Relaxed structures: Mo2RuTe4

In Mo2RuTe4, every Ru atom was replaced by Fe or Os. Each began in the structure of Mo2RuTe4, and the atoms and the lattice relaxed within its symmetry.

Mo2RuTe4 (P-1), relaxed in HSE06:
{"group": "P-1", "cell": {"a": 7.055, "b": 7.063, "c": 7.2, "alpha": 93.12, "beta": 94.34, "gamma": 94.32}, "sites": [["Mo", "2i", 0.0833, 0.7498, 0.4505], ["Mo", "2i", 0.2513, 0.4625, 0.5885], ["Ru", "2i", 0.0509, 0.4074, 0.2454], ["Te", "2i", 0.1157, 0.2926, 0.8879], ["Te", "2i", 0.2326, 0.1249, 0.3835], ["Te", "2i", 0.2802, 0.796, 0.7881], ["Te", "2i", 0.3769, 0.6222, 0.2719]]}

Mo2RuTe4 (P-1), relaxed in PBEsol:
{"group": "P-1", "cell": {"a": 6.965, "b": 6.977, "c": 7.092, "alpha": 92.65, "beta": 94.54, "gamma": 94.23}, "sites": [["Mo", "2i", 0.0828, 0.7564, 0.4506], ["Mo", "2i", 0.2584, 0.4622, 0.5886], ["Ru", "2i", 0.0475, 0.4101, 0.2422], ["Te", "2i", 0.1243, 0.2797, 0.8894], ["Te", "2i", 0.2392, 0.1252, 0.379], ["Te", "2i", 0.2879, 0.7993, 0.7932], ["Te", "2i", 0.3759, 0.6284, 0.2639]]}

Mo2FeTe4 (P-1), relaxed in PBEsol:
{"group": "P-1", "cell": {"a": 6.873, "b": 6.875, "c": 7.02, "alpha": 94.23, "beta": 92.87, "gamma": 94.31}, "sites": [["Fe", "2i", 0.0527, 0.406, 0.2484], ["Mo", "2i", 0.0817, 0.7574, 0.4495], ["Mo", "2i", 0.2579, 0.4673, 0.5877], ["Te", "2i", 0.1119, 0.3022, 0.894], ["Te", "2i", 0.2429, 0.1264, 0.3679], ["Te", "2i", 0.2701, 0.8109, 0.7966], ["Te", "2i", 0.3772, 0.6178, 0.2569]]}

Mo2FeTe4 (P-1), relaxed in r2SCAN:
{"group": "P-1", "cell": {"a": 7.022, "b": 7.023, "c": 7.142, "alpha": 93.71, "beta": 93.73, "gamma": 94.62}, "sites": [["Fe", "2i", 0.4065, 0.0521, 0.2495], ["Mo", "2i", 0.2499, 0.9174, 0.5508], ["Mo", "2i", 0.4659, 0.2507, 0.5896], ["Te", "2i", 0.1271, 0.2329, 0.375], ["Te", "2i", 0.1968, 0.7307, 0.2064], ["Te", "2i", 0.3058, 0.1088, 0.895], ["Te", "2i", 0.3848, 0.6235, 0.7338]]}

Mo2OsTe4 (P-1), relaxed in PBEsol:
{"group": "P-1", "cell": {"a": 6.997, "b": 7.003, "c": 7.096, "alpha": 93.43, "beta": 94.14, "gamma": 94.18}, "sites": [["Mo", "2i", 0.0832, 0.7562, 0.451], ["Mo", "2i", 0.2575, 0.4628, 0.5882], ["Os", "2i", 0.0479, 0.4101, 0.247], ["Te", "2i", 0.1236, 0.2817, 0.8888], ["Te", "2i", 0.2406, 0.1236, 0.3777], ["Te", "2i", 0.2865, 0.8023, 0.7935], ["Te", "2i", 0.3781, 0.6278, 0.2639]]}

Mo2OsTe4 (P-1), relaxed in r2SCAN:
{"group": "P-1", "cell": {"a": 7.132, "b": 7.133, "c": 7.225, "alpha": 93.45, "beta": 94.33, "gamma": 94.34}, "sites": [["Mo", "2i", 0.0836, 0.7502, 0.4505], ["Mo", "2i", 0.2513, 0.4627, 0.5891], ["Os", "2i", 0.0489, 0.4096, 0.2508], ["Te", "2i", 0.1179, 0.29, 0.8898], ["Te", "2i", 0.2332, 0.124, 0.3825], ["Te", "2i", 0.2815, 0.7983, 0.7903], ["Te", "2i", 0.3781, 0.6227, 0.2713]]}

Mo2FeTe4 (P-1), held on the lattice of Mo2RuTe4, relaxed in HSE06:
{"group": "P-1", "cell": {"a": 7.054, "b": 7.063, "c": 7.202, "alpha": 93.17, "beta": 94.28, "gamma": 94.33}, "sites": [["Fe", "2i", 0.054, 0.4052, 0.2461], ["Mo", "2i", 0.082, 0.7452, 0.4494], ["Mo", "2i", 0.2458, 0.4635, 0.5897], ["Te", "2i", 0.1054, 0.3095, 0.8941], ["Te", "2i", 0.2274, 0.1273, 0.3808], ["Te", "2i", 0.2661, 0.7948, 0.7898], ["Te", "2i", 0.3745, 0.6115, 0.2719]]}

Mo2FeTe4 (P-1), held on the lattice of Mo2RuTe4, relaxed in PBEsol:
{"group": "P-1", "cell": {"a": 6.965, "b": 6.977, "c": 7.092, "alpha": 92.65, "beta": 94.54, "gamma": 94.23}, "sites": [["Fe", "2i", 0.0511, 0.4088, 0.2515], ["Mo", "2i", 0.0807, 0.7536, 0.4465], ["Mo", "2i", 0.2545, 0.4649, 0.5918], ["Te", "2i", 0.1126, 0.3046, 0.9], ["Te", "2i", 0.2359, 0.1286, 0.379], ["Te", "2i", 0.2699, 0.8004, 0.7934], ["Te", "2i", 0.373, 0.6183, 0.2652]]}

Mo2FeTe4 (P-1), held on the lattice of Mo2RuTe4, relaxed in r2SCAN:
{"group": "P-1", "cell": {"a": 7.104, "b": 7.112, "c": 7.237, "alpha": 93.01, "beta": 94.56, "gamma": 94.43}, "sites": [["Fe", "2i", 0.0518, 0.4076, 0.2519], ["Mo", "2i", 0.0818, 0.7468, 0.4478], ["Mo", "2i", 0.2476, 0.4644, 0.5911], ["Te", "2i", 0.108, 0.3088, 0.8965], ["Te", "2i", 0.2277, 0.1282, 0.3821], ["Te", "2i", 0.2669, 0.7963, 0.7901], ["Te", "2i", 0.374, 0.6133, 0.2728]]}
